Relaxed structures: P-3m1 MgBr2(0001) on P4mm PbTiO3(100)

6 cells of MgBr2(0001) on 5 of PbTiO3(100), with [11-20] along [010]; the film is strained by +4.0% and +1.9% in the plane and −2.0% along its normal. The learned potential PET-MAD placed the film on the substrate, for up to three pairs of terminations. DFT then relaxed up to 6 Å on each side of the interface, with the rest of the substrate held and the rest of the film rigid, and the same atoms of each slab alone.

The interface (36 Br, 18 Mg, 75 O, 25 Pb and 25 Ti atoms), relaxed in r2SCAN+rVV10:
179
Lattice="3.8953 0 0 0 20.6647 0 0 0 50.4" pbc="T T F"
O 0.003 2.51 7.187
O 0.003 6.643 7.187
O 0.003 10.776 7.187
O 0.003 14.909 7.187
O 0.003 19.042 7.187
O 1.948 0.468 7.297
O 1.948 4.601 7.297
O 1.948 8.734 7.297
O 1.948 12.867 7.297
O 1.948 16.999 7.297
Ti 1.946 2.236 7.376
Ti 1.946 6.369 7.376
Ti 1.946 10.502 7.376
Ti 1.946 14.635 7.376
Ti 1.946 18.768 7.376
Pb 0 0.076 9.04
Pb 0 4.209 9.04
Pb 0 8.342 9.04
Pb 0 12.475 9.04
Pb 0 16.608 9.04
O 1.948 2.512 9.185
O 1.948 6.645 9.185
O 1.948 10.778 9.185
O 1.948 14.911 9.185
O 1.948 19.044 9.185
O 0.001 2.549 11.148
O 0.001 6.682 11.148
O 0.001 10.815 11.148
O 0.001 14.948 11.148
O 0.001 19.081 11.148
O 1.946 0.462 11.151
Ti 1.941 2.227 11.171
O 1.946 4.594 11.151
Ti 1.941 6.36 11.171
O 1.946 8.727 11.151
Ti 1.941 10.492 11.171
O 1.946 12.86 11.151
Ti 1.941 14.626 11.171
O 1.946 16.993 11.151
Ti 1.941 18.758 11.171
Pb 0 0.016 13.084
O 1.948 2.542 13.084
Pb 0 4.149 13.084
O 1.948 6.676 13.084
Pb 0 8.282 13.084
O 1.948 10.808 13.084
Pb 0 12.415 13.084
O 1.948 14.941 13.084
Pb 0 16.548 13.084
O 1.948 19.074 13.084
O 1.948 0.443 15.032
Ti 1.948 2.231 15.032
O 0 2.542 15.032
O 1.948 4.576 15.032
Ti 1.948 6.364 15.032
O 0 6.676 15.032
O 1.948 8.709 15.032
Ti 1.948 10.496 15.032
O 0 10.808 15.032
O 1.948 12.842 15.032
Ti 1.948 14.629 15.032
O 0 14.941 15.032
O 1.948 16.975 15.032
Ti 1.948 18.762 15.032
O 0 19.074 15.032
Pb 0 0.016 16.98
O 1.948 2.542 16.98
Pb 0 4.149 16.98
O 1.948 6.676 16.98
Pb 0 8.282 16.98
O 1.948 10.808 16.98
Pb 0 12.415 16.98
O 1.948 14.941 16.98
Pb 0 16.548 16.98
O 1.948 19.074 16.98
O 1.948 0.443 18.927
Ti 1.948 2.231 18.927
O 0 2.542 18.927
O 1.948 4.576 18.927
Ti 1.948 6.364 18.927
O 0 6.676 18.927
O 1.948 8.709 18.927
Ti 1.948 10.496 18.927
O 0 10.808 18.927
O 1.948 12.842 18.927
Ti 1.948 14.629 18.927
O 0 14.941 18.927
O 1.948 16.975 18.927
Ti 1.948 18.762 18.927
O 0 19.074 18.927
Pb 3.894 4.134 20.834
Pb 0 8.253 20.842
Pb 0.001 12.39 20.834
Pb 0.001 16.525 20.84
Pb 3.894 20.647 20.837
O 1.948 2.565 20.857
O 1.949 6.678 20.865
O 1.948 10.818 20.855
O 1.948 14.956 20.864
O 1.947 19.074 20.86
O 1.948 0.435 22.829
Ti 1.946 2.219 22.849
O 0 2.577 22.822
O 0.002 6.704 22.838
O 0 10.826 22.806
O 1.949 12.831 22.846
O 0.002 14.969 22.834
O 3.894 19.094 22.815
O 1.95 4.566 22.873
Ti 1.948 6.35 22.876
O 1.95 8.687 22.853
Ti 1.948 10.47 22.853
Ti 1.95 14.615 22.867
O 1.945 16.957 22.879
Ti 1.946 18.741 22.871
O 1.947 2.554 24.703
Pb 3.891 3.955 24.699
O 1.951 6.71 24.727
Pb 3.894 8.104 24.705
O 1.947 10.834 24.695
Pb 0.001 12.236 24.663
O 1.951 14.951 24.725
Pb 0.008 16.353 24.709
O 1.945 19.125 24.711
Pb 3.887 20.536 24.655
Br 0.112 6.603 28.027
Br 2.065 10.067 28.02
Br 2.062 3.165 28.076
Br 0.117 13.54 28.068
Br 2.058 16.971 28.084
Br 0.117 20.39 28.139
Mg 2.062 5.476 29.502
Mg 0.114 8.922 29.485
Mg 2.065 12.358 29.51
Mg 0.114 2.049 29.57
Mg 0.113 15.812 29.55
Mg 2.063 19.242 29.582
Br 2.061 7.775 30.95
Br 2.063 0.897 31.026
Br 0.115 4.352 30.988
Br 0.117 11.211 30.961
Br 2.063 14.653 30.994
Br 0.114 18.092 31.029
Br 2.066 3.157 34.222
Br 0.118 6.601 34.222
Br 2.066 10.045 34.222
Br 0.118 13.489 34.222
Br 2.066 16.933 34.222
Br 0.118 20.378 34.222
Mg 0.119 2.013 35.679
Mg 2.067 5.457 35.679
Mg 0.119 8.901 35.679
Mg 2.067 12.345 35.679
Mg 0.119 15.789 35.679
Mg 2.067 19.233 35.679
Br 2.068 0.866 37.135
Br 0.12 4.31 37.135
Br 2.068 7.755 37.135
Br 0.12 11.199 37.135
Br 2.068 14.643 37.135
Br 0.12 18.087 37.135
Br 2.062 3.143 40.346
Br 0.114 6.587 40.346
Br 2.062 10.031 40.346
Br 0.114 13.475 40.346
Br 2.062 16.919 40.346
Br 0.114 20.363 40.346
Mg 0.112 1.998 41.802
Mg 2.06 5.442 41.802
Mg 0.112 8.886 41.802
Mg 2.06 12.33 41.802
Mg 0.112 15.774 41.802
Mg 2.06 19.218 41.802
Br 2.062 0.85 43.266
Br 0.114 4.294 43.266
Br 2.062 7.738 43.266
Br 0.114 11.182 43.266
Br 2.062 14.626 43.266
Br 0.114 18.07 43.266

The strained slab of P-3m1 MgBr2(0001) alone (36 Br and 18 Mg atoms), relaxed in r2SCAN+rVV10:
54
Lattice="3.8953 0 0 0 20.6647 0 0 0 28.8" pbc="T T F"
Br 2.079 3.159 6.802
Br 0.131 6.603 6.802
Br 2.079 10.047 6.802
Br 0.131 13.491 6.802
Br 2.079 16.935 6.802
Br 0.131 20.379 6.802
Mg 0.13 2.014 8.267
Mg 2.078 5.458 8.267
Mg 0.13 8.902 8.267
Mg 2.078 12.346 8.267
Mg 0.13 15.79 8.267
Mg 2.078 19.235 8.267
Br 2.079 0.866 9.723
Br 0.132 4.31 9.723
Br 2.079 7.754 9.723
Br 0.132 11.198 9.723
Br 2.079 14.642 9.723
Br 0.132 18.086 9.723
Br 2.081 3.145 12.955
Br 0.134 6.589 12.955
Br 2.081 10.033 12.955
Br 0.134 13.478 12.955
Br 2.081 16.922 12.955
Br 0.134 20.366 12.955
Mg 0.135 2.001 14.412
Mg 2.083 5.445 14.412
Mg 0.135 8.889 14.412
Mg 2.083 12.333 14.412
Mg 0.135 15.777 14.412
Mg 2.083 19.221 14.412
Br 2.083 0.854 15.868
Br 0.136 4.299 15.868
Br 2.083 7.743 15.868
Br 0.136 11.187 15.868
Br 2.083 14.631 15.868
Br 0.136 18.075 15.868
Br 2.078 3.131 19.078
Br 0.13 6.575 19.078
Br 2.078 10.019 19.078
Br 0.13 13.463 19.078
Br 2.078 16.907 19.078
Br 0.13 20.351 19.078
Mg 0.128 1.986 20.535
Mg 2.076 5.43 20.535
Mg 0.128 8.874 20.535
Mg 2.076 12.318 20.535
Mg 0.128 15.762 20.535
Mg 2.076 19.206 20.535
Br 2.078 0.838 21.998
Br 0.13 4.282 21.998
Br 2.078 7.726 21.998
Br 0.13 11.17 21.998
Br 2.078 14.614 21.998
Br 0.13 18.058 21.998

The interface (36 Br, 18 Mg, 75 O, 25 Pb and 25 Ti atoms), relaxed in r2SCAN+rVV10:
179
Lattice="3.8953 0 0 0 20.6647 0 0 0 50.4" pbc="T T F"
O 1.945 2.581 7.371
Pb 0.01 3.959 7.383
O 1.945 6.714 7.371
Pb 0.01 8.092 7.383
O 1.945 10.847 7.371
Pb 0.01 12.225 7.383
O 1.945 14.98 7.371
Pb 0.01 16.358 7.383
O 1.945 19.113 7.371
Pb 0.01 20.491 7.383
O 1.941 0.439 9.232
Ti 1.952 2.214 9.219
O 1.941 4.572 9.232
Ti 1.952 6.347 9.219
O 1.941 8.704 9.232
Ti 1.952 10.479 9.219
O 1.941 12.838 9.232
Ti 1.952 14.613 9.219
O 1.941 16.97 9.232
Ti 1.952 18.745 9.219
O 3.893 2.579 9.251
O 3.893 6.712 9.251
O 3.893 10.844 9.251
O 3.893 14.977 9.251
O 3.893 19.11 9.251
O 1.944 2.558 11.223
Pb 0.008 4.118 11.247
O 1.944 6.691 11.223
Pb 0.008 8.251 11.247
O 1.944 10.824 11.223
Pb 0.008 12.384 11.247
O 1.944 14.957 11.223
Pb 0.008 16.517 11.247
O 1.944 19.09 11.223
Pb 0.008 20.65 11.247
O 1.948 0.443 13.157
Ti 1.948 2.231 13.157
O 0 2.542 13.157
O 1.948 4.576 13.157
Ti 1.948 6.364 13.157
O 0 6.676 13.157
O 1.948 8.709 13.157
Ti 1.948 10.496 13.157
O 0 10.808 13.157
O 1.948 12.842 13.157
Ti 1.948 14.629 13.157
O 0 14.941 13.157
O 1.948 16.975 13.157
Ti 1.948 18.762 13.157
O 0 19.074 13.157
Pb 0 0.016 15.105
O 1.948 2.542 15.105
Pb 0 4.149 15.105
O 1.948 6.676 15.105
Pb 0 8.282 15.105
O 1.948 10.808 15.105
Pb 0 12.415 15.105
O 1.948 14.941 15.105
Pb 0 16.548 15.105
O 1.948 19.074 15.105
O 1.948 0.443 17.052
Ti 1.948 2.231 17.052
O 0 2.542 17.052
O 1.948 4.576 17.052
Ti 1.948 6.364 17.052
O 0 6.676 17.052
O 1.948 8.709 17.052
Ti 1.948 10.496 17.052
O 0 10.808 17.052
O 1.948 12.842 17.052
Ti 1.948 14.629 17.052
O 0 14.941 17.052
O 1.948 16.975 17.052
Ti 1.948 18.762 17.052
O 0 19.074 17.052
Pb 0 0.016 19
O 1.948 2.542 19
Pb 0 4.149 19
O 1.948 6.676 19
Pb 0 8.282 19
O 1.948 10.808 19
Pb 0 12.415 19
O 1.948 14.941 19
Pb 0 16.548 19
O 1.948 19.074 19
O 1.949 0.495 20.947
Ti 1.948 2.279 20.93
O 1.948 4.565 20.939
Ti 1.949 6.332 20.921
O 0 6.661 20.921
O 1.948 8.733 20.941
Ti 1.948 10.491 20.899
O 3.895 10.829 20.944
O 1.946 12.874 20.947
Ti 1.944 14.658 20.941
O 0 14.922 20.943
O 1.948 16.954 20.93
Ti 1.947 18.708 20.895
O 0.001 19.078 20.919
O 0 2.54 20.96
Pb 3.893 0.096 22.831
O 1.951 19.093 22.826
O 1.947 6.633 22.895
O 1.946 10.849 22.865
Pb 0.002 12.505 22.912
O 1.946 2.477 22.963
Pb 0.004 8.387 23.046
O 1.945 14.843 22.967
Pb 0.002 4.205 23.198
Pb 3.889 16.627 23.244
Ti 1.935 18.882 24.641
Ti 1.95 6.435 24.706
O 1.946 8.765 24.689
Ti 1.959 10.553 24.668
O 0.007 19.068 24.723
O 1.952 0.388 24.827
Ti 1.951 2.14 24.77
O 1.945 4.664 24.827
O 3.889 10.759 24.819
Ti 1.944 14.555 24.784
O 1.948 17.09 24.781
O 3.894 6.713 24.886
O 1.941 12.808 24.884
O 3.892 2.49 24.953
O 3.889 14.905 24.954
Br 1.886 15.384 27.819
Br 1.883 1.725 27.863
Br 3.828 5.123 27.911
Br 1.877 8.533 27.928
Br 3.826 11.957 27.9
Br 3.815 18.893 27.884
Mg 3.823 0.537 29.323
Mg 3.828 14.232 29.294
Mg 1.876 17.732 29.322
Mg 1.881 4.008 29.366
Mg 3.825 7.399 29.381
Mg 1.877 10.841 29.391
Br 3.828 16.561 30.743
Br 3.828 2.801 30.801
Br 3.825 9.699 30.848
Br 1.879 13.159 30.805
Br 1.872 20.05 30.77
Br 1.878 6.258 30.853
Br 1.877 1.64 34.034
Br 3.825 5.084 34.034
Br 1.877 8.528 34.034
Br 3.825 11.972 34.034
Br 1.877 15.416 34.034
Br 3.825 18.86 34.034
Mg 3.826 0.495 35.49
Mg 1.878 3.939 35.49
Mg 3.826 7.383 35.49
Mg 1.878 10.828 35.49
Mg 3.826 14.272 35.49
Mg 1.878 17.716 35.49
Br 3.827 2.793 36.947
Br 1.879 6.237 36.947
Br 3.827 9.681 36.947
Br 1.879 13.125 36.947
Br 3.827 16.57 36.947
Br 1.879 20.014 36.947
Br 1.873 1.625 40.157
Br 3.821 5.069 40.157
Br 1.873 8.514 40.157
Br 3.821 11.958 40.157
Br 1.873 15.402 40.157
Br 3.821 18.846 40.157
Mg 3.819 0.481 41.614
Mg 1.871 3.925 41.614
Mg 3.819 7.369 41.614
Mg 1.871 10.813 41.614
Mg 3.819 14.257 41.614
Mg 1.871 17.701 41.614
Br 3.821 2.776 43.077
Br 1.873 6.221 43.077
Br 3.821 9.665 43.077
Br 1.873 13.109 43.077
Br 3.821 16.553 43.077
Br 1.873 19.997 43.077
